Relaxed structures: P6/mmm SrAg5(0001) on Pbcm CaNb2O4(010)

2 cells of SrAg5(0001) on 2 of CaNb2O4(010), with [11-20] along [001]; the film is strained by +2.4% and +2.3% in the plane and −1.8% along its normal. The learned potential PET-MAD placed the film on the substrate, for up to three pairs of terminations. DFT then relaxed up to 6 Å on each side of the interface, with the rest of the substrate held and the rest of the film rigid, and the same atoms of each slab alone.

The interface (30 Ag, 16 Ca, 32 Nb, 64 O and 6 Sr atoms), relaxed in r2SCAN+rVV10:
148
Lattice="0 5.8308 0 -10.097 0 0 0 0 50.4" pbc="T T F"
Ca -9.211 4.374 6.86
Ca -4.162 4.374 6.86
O -10.051 0.006 8.221
O -5.003 0.006 8.221
O -10.049 2.904 8.22
O -5 2.904 8.22
O -7.516 4.37 8.205
O -2.467 4.37 8.205
O -7.547 1.453 8.29
O -2.498 1.453 8.29
Nb -8.359 0.007 9.54
Nb -3.31 0.007 9.54
Nb -5.87 1.455 9.509
Nb -0.821 1.455 9.509
Nb -8.358 2.902 9.539
Nb -3.309 2.902 9.539
Nb -5.856 4.37 9.501
Nb -0.808 4.37 9.501
O -7.506 1.455 10.832
O -2.458 1.455 10.832
O -7.525 4.371 10.81
O -2.476 4.371 10.81
O -10.072 2.923 10.851
O -5.024 2.923 10.851
O -10.074 5.822 10.852
O -5.026 5.822 10.852
Ca -9.131 1.458 12.438
Ca -4.082 1.458 12.438
Ca -6.015 4.373 12.524
Ca -0.966 4.373 12.524
O -5.087 0.027 14.118
O -0.039 0.027 14.118
O -5.087 2.888 14.118
O -0.039 2.888 14.118
O -7.61 4.373 14.142
O -2.561 4.373 14.142
O -7.64 1.458 14.185
O -2.592 1.458 14.185
Nb -9.293 4.373 15.407
Nb -4.245 4.373 15.407
Nb -6.786 0 15.451
Nb -1.738 0 15.451
Nb -9.293 1.458 15.495
Nb -4.245 1.458 15.495
Nb -6.786 2.915 15.451
Nb -1.738 2.915 15.451
O -7.64 4.373 16.717
O -2.592 4.373 16.717
O -7.61 1.458 16.76
O -2.561 1.458 16.76
O -5.087 2.942 16.785
O -0.039 2.942 16.785
O -5.087 5.804 16.785
O -0.039 5.804 16.785
Ca -6.015 1.458 18.378
Ca -0.966 1.458 18.378
Ca -9.131 4.373 18.464
Ca -4.082 4.373 18.464
O -10.058 0.027 20.057
O -5.01 0.027 20.057
O -7.505 1.458 20.125
O -2.457 1.458 20.125
O -10.058 2.888 20.057
O -5.01 2.888 20.057
O -7.536 4.373 20.082
O -2.487 4.373 20.082
Nb -5.852 4.373 21.346
Nb -0.804 4.373 21.346
Nb -8.359 0 21.391
Nb -3.311 0 21.391
Nb -5.852 1.458 21.435
Nb -0.804 1.458 21.435
Nb -8.359 2.915 21.391
Nb -3.311 2.915 21.391
O -7.536 1.458 22.7
O -2.487 1.458 22.7
O -10.058 2.942 22.724
O -5.01 2.942 22.724
O -7.505 4.373 22.657
O -2.457 4.373 22.657
O -10.058 5.804 22.724
O -5.01 5.804 22.724
Ca -9.131 1.458 24.318
Ca -4.082 1.458 24.318
Ca -6.015 4.373 24.404
Ca -0.966 4.373 24.404
O -5.085 0.01 25.978
O -0.04 0.021 25.981
O -7.645 1.461 26.037
O -2.597 1.458 26.036
O -5.089 2.898 25.982
O -0.036 2.908 25.977
O -7.635 4.373 26.003
O -2.587 4.377 26.003
Nb -9.3 1.464 27.334
Nb -4.253 1.455 27.335
Nb -6.799 2.922 27.297
Nb -1.751 2.928 27.285
Nb -9.294 4.383 27.323
Nb -4.246 4.366 27.325
Nb -6.8 5.822 27.286
Nb -1.751 5.827 27.295
O -7.618 4.379 28.518
O -2.568 4.371 28.517
O -5.12 0 28.575
O -0.081 0.033 28.585
O -7.603 1.453 28.584
O -2.555 1.466 28.583
O -5.129 2.885 28.587
O -0.071 2.921 28.573
Ca -5.954 1.378 30.095
Ca -0.905 1.541 30.085
Ag -8.578 4.446 32.265
Ag -3.542 4.462 32.264
Ag -8.554 1.526 32.416
Ag -3.514 1.541 32.416
Ag -6.054 3.117 32.508
Ag -1.007 5.766 32.543
Sr -6.051 0.177 34.485
Sr -1.002 2.889 34.495
Ag -7.796 3.088 34.612
Ag -4.312 3.087 34.61
Ag -9.348 5.812 34.616
Ag -2.76 5.814 34.619
Ag -1.008 0.07 36.813
Ag -8.58 1.535 36.814
Ag -3.535 1.536 36.815
Ag -6.057 2.999 36.813
Ag -8.581 4.448 36.882
Ag -3.535 4.449 36.882
Ag -9.423 0.076 39.079
Sr -6.058 0.076 39.08
Ag -2.692 0.076 39.08
Ag -7.741 2.992 39.08
Ag -4.375 2.991 39.079
Sr -1.009 2.992 39.08
Ag -1.009 0.079 41.327
Ag -8.585 1.534 41.324
Ag -3.537 1.532 41.327
Ag -6.057 2.994 41.327
Ag -8.585 4.448 41.327
Ag -3.537 4.45 41.324
Sr -6.057 0.08 43.343
Sr -1.008 2.996 43.343
Ag -9.422 0.084 43.582
Ag -2.699 0.079 43.581
Ag -7.748 2.994 43.581
Ag -4.374 2.999 43.582

The strained slab of P6/mmm SrAg5(0001) alone (30 Ag and 6 Sr atoms), relaxed in r2SCAN+rVV10:
36
Lattice="0 5.8308 0 -10.097 0 0 0 0 25.6" pbc="T T F"
Ag -1.022 0.081 7.224
Ag -8.596 1.539 7.226
Ag -3.548 1.537 7.224
Ag -6.071 2.996 7.224
Ag -8.596 4.453 7.224
Ag -3.547 4.454 7.226
Sr -6.066 0.078 9.294
Sr -1.018 2.993 9.294
Ag -9.433 0.078 9.428
Ag -2.701 0.082 9.428
Ag -7.75 2.998 9.428
Ag -4.384 2.994 9.428
Ag -1.018 0.082 11.646
Ag -8.594 1.535 11.645
Ag -3.543 1.533 11.646
Ag -6.067 2.997 11.646
Ag -8.591 4.448 11.646
Ag -3.545 4.45 11.645
Ag -9.43 0.077 13.874
Sr -6.065 0.077 13.874
Ag -2.699 0.078 13.874
Ag -7.748 2.993 13.874
Ag -4.382 2.993 13.874
Sr -1.017 2.993 13.874
Ag -1.016 0.08 16.122
Ag -8.592 1.535 16.119
Ag -3.544 1.533 16.121
Ag -6.064 2.995 16.122
Ag -8.592 4.449 16.121
Ag -3.544 4.451 16.119
Sr -6.064 0.081 18.137
Sr -1.016 2.997 18.137
Ag -9.43 0.085 18.377
Ag -2.707 0.08 18.376
Ag -7.755 2.995 18.376
Ag -4.381 3 18.377

The interface (30 Ag, 16 Ca, 32 Nb, 64 O and 6 Sr atoms), relaxed in r2SCAN+rVV10:
148
Lattice="0 5.8308 0 -10.097 0 0 0 0 50.4" pbc="T T F"
Ca -9.211 4.374 6.601
Ca -4.162 4.374 6.601
O -7.516 4.37 7.946
O -2.467 4.37 7.946
O -10.051 0.006 7.961
O -5.003 0.006 7.961
O -7.547 1.453 8.03
O -2.498 1.453 8.03
O -10.049 2.904 7.96
O -5 2.904 7.96
Nb -5.87 1.455 9.25
Nb -0.821 1.455 9.25
Nb -5.856 4.37 9.241
Nb -0.808 4.37 9.241
Nb -8.359 0.007 9.281
Nb -3.31 0.007 9.281
Nb -8.358 2.902 9.28
Nb -3.309 2.902 9.28
O -7.506 1.455 10.572
O -2.458 1.455 10.572
O -10.072 2.923 10.591
O -5.024 2.923 10.591
O -7.525 4.371 10.55
O -2.476 4.371 10.55
O -10.074 5.822 10.592
O -5.026 5.822 10.592
Ca -9.131 1.458 12.179
Ca -4.082 1.458 12.179
Ca -6.015 4.373 12.265
Ca -0.966 4.373 12.265
O -5.087 0.027 13.858
O -0.039 0.027 13.858
O -7.64 1.458 13.925
O -2.592 1.458 13.925
O -5.087 2.888 13.858
O -0.039 2.888 13.858
O -7.61 4.373 13.883
O -2.561 4.373 13.883
Nb -9.293 4.373 15.147
Nb -4.245 4.373 15.147
Nb -6.786 0 15.192
Nb -1.738 0 15.192
Nb -9.293 1.458 15.236
Nb -4.245 1.458 15.236
Nb -6.786 2.915 15.192
Nb -1.738 2.915 15.192
O -7.61 1.458 16.5
O -2.561 1.458 16.5
O -5.087 2.942 16.525
O -0.039 2.942 16.525
O -7.64 4.373 16.458
O -2.592 4.373 16.458
O -5.087 5.804 16.525
O -0.039 5.804 16.525
Ca -6.015 1.458 18.119
Ca -0.966 1.458 18.119
Ca -9.131 4.373 18.204
Ca -4.082 4.373 18.204
O -10.058 0.027 19.798
O -5.01 0.027 19.798
O -10.058 2.888 19.798
O -5.01 2.888 19.798
O -7.536 4.373 19.823
O -2.487 4.373 19.823
O -7.505 1.458 19.865
O -2.457 1.458 19.865
Nb -8.359 0 21.131
Nb -3.311 0 21.131
Nb -8.359 2.915 21.131
Nb -3.311 2.915 21.131
Nb -5.852 4.373 21.087
Nb -0.804 4.373 21.087
Nb -5.852 1.458 21.176
Nb -0.804 1.458 21.176
O -7.536 1.458 22.44
O -2.487 1.458 22.44
O -7.505 4.373 22.398
O -2.457 4.373 22.398
O -10.058 2.942 22.465
O -5.01 2.942 22.465
O -10.058 5.804 22.465
O -5.01 5.804 22.465
Ca -9.131 1.458 24.058
Ca -4.082 1.458 24.058
Ca -6.015 4.373 24.144
Ca -0.966 4.373 24.144
O -5.087 0.014 25.721
O -0.039 0.015 25.723
O -5.088 2.903 25.723
O -0.038 2.904 25.721
O -7.634 4.374 25.746
O -2.586 4.375 25.746
O -7.646 1.46 25.781
O -2.597 1.458 25.781
Nb -6.8 2.925 27.038
Nb -1.752 2.925 27.031
Nb -6.8 5.824 27.031
Nb -1.752 5.824 27.038
Nb -9.303 1.46 27.076
Nb -4.254 1.458 27.076
Nb -9.294 4.375 27.066
Nb -4.246 4.374 27.066
O -5.124 0.012 28.32
O -0.072 0.016 28.333
O -7.608 1.455 28.331
O -2.56 1.463 28.331
O -5.12 2.902 28.333
O -0.076 2.906 28.32
O -7.618 4.378 28.265
O -2.57 4.371 28.264
Ca -5.954 1.448 29.823
Ca -0.908 1.471 29.823
Ag -1.944 0.339 32.65
Ag -6.989 2.606 32.648
Ag -5.13 0.33 32.666
Ag -0.084 2.614 32.664
Sr -3.526 3.226 32.783
Sr -8.575 5.55 32.789
Ag -6.062 4.382 34.798
Ag -1.015 4.391 34.798
Ag -3.538 0.002 34.942
Ag -8.587 2.941 34.94
Ag -6.071 1.47 35.021
Ag -1.019 1.472 35.02
Sr -8.592 0.08 37.185
Sr -3.544 2.864 37.182
Ag -6.907 3.017 37.158
Ag -0.18 3.018 37.156
Ag -5.228 5.757 37.156
Ag -1.858 5.757 37.158
Ag -3.544 0.019 39.403
Ag -6.07 1.471 39.404
Ag -1.019 1.471 39.403
Ag -8.592 2.934 39.403
Ag -6.067 4.387 39.403
Ag -1.022 4.386 39.404
Ag -5.225 0.02 41.621
Ag -1.86 0.018 41.622
Ag -6.908 2.933 41.622
Ag -0.176 2.936 41.621
Sr -8.591 0.016 41.753
Sr -3.542 2.931 41.753
Ag -3.548 0.02 43.827
Ag -6.074 1.474 43.826
Ag -1.024 1.477 43.825
Ag -8.596 2.935 43.827
Ag -6.072 4.392 43.825
Ag -1.025 4.39 43.826

The strained slab of P6/mmm SrAg5(0001) alone (30 Ag and 6 Sr atoms), relaxed in r2SCAN+rVV10:
36
Lattice="0 5.8308 0 -10.097 0 0 0 0 25.6" pbc="T T F"
Ag -5.205 0.231 7.227
Ag -1.913 0.223 7.223
Ag -6.955 2.742 7.223
Ag -0.168 2.739 7.226
Sr -3.565 3.082 7.481
Sr -8.608 5.719 7.486
Ag -6.086 4.392 9.393
Ag -1.036 4.39 9.392
Ag -3.56 0.022 9.495
Ag -6.088 1.472 9.549
Ag -1.038 1.476 9.549
Ag -8.611 2.932 9.487
Ag -6.922 2.992 11.716
Ag -0.199 2.993 11.713
Ag -5.25 5.791 11.716
Ag -1.864 5.79 11.715
Sr -8.607 0.063 11.815
Sr -3.559 2.886 11.818
Ag -3.558 0.018 13.954
Ag -6.084 1.47 13.954
Ag -1.032 1.47 13.954
Ag -8.606 2.933 13.954
Ag -6.081 4.386 13.954
Ag -1.035 4.385 13.954
Ag -5.238 0.02 16.172
Ag -1.874 0.017 16.172
Ag -6.922 2.932 16.172
Ag -0.19 2.935 16.172
Sr -8.604 0.015 16.304
Sr -3.556 2.931 16.304
Ag -3.561 0.019 18.377
Ag -6.087 1.474 18.377
Ag -1.037 1.476 18.376
Ag -8.61 2.935 18.377
Ag -6.086 4.392 18.376
Ag -1.039 4.389 18.377
